Relaxed crystal structures

TmMoO4 (P-1), relaxed in r2SCAN:
{"group": "P-1", "cell": {"a": 5.108, "b": 5.509, "c": 5.526, "alpha": 80.99, "beta": 101.23, "gamma": 93.19}, "sites": [["Tm", "2i", 0.4649, 0.7002, 0.1995], ["Mo", "2i", -0.0276, 0.1742, 0.3089], ["O", "2i", 0.1995, 0.8587, 0.4167], ["O", "2i", 0.2389, 0.0087, 0.9184], ["O", "2i", 0.2794, 0.3507, 0.3949], ["O", "2i", 0.7546, 0.4461, 0.1333]]}

TmMoO4 (P2/c), no spin, relaxed in r2SCAN:
{"group": "P2/c", "cell": {"a": 5.029, "b": 5.387, "c": 5.192, "beta": 97.26}, "sites": [["Tm", "2e", 0, 0.2404, 0.25], ["Mo", "2f", 0.5, 0.6981, 0.25], ["O", "4g", 0.2411, 0.0846, 0.6069], ["O", "4g", 0.2681, 0.4343, 0.9912]]}
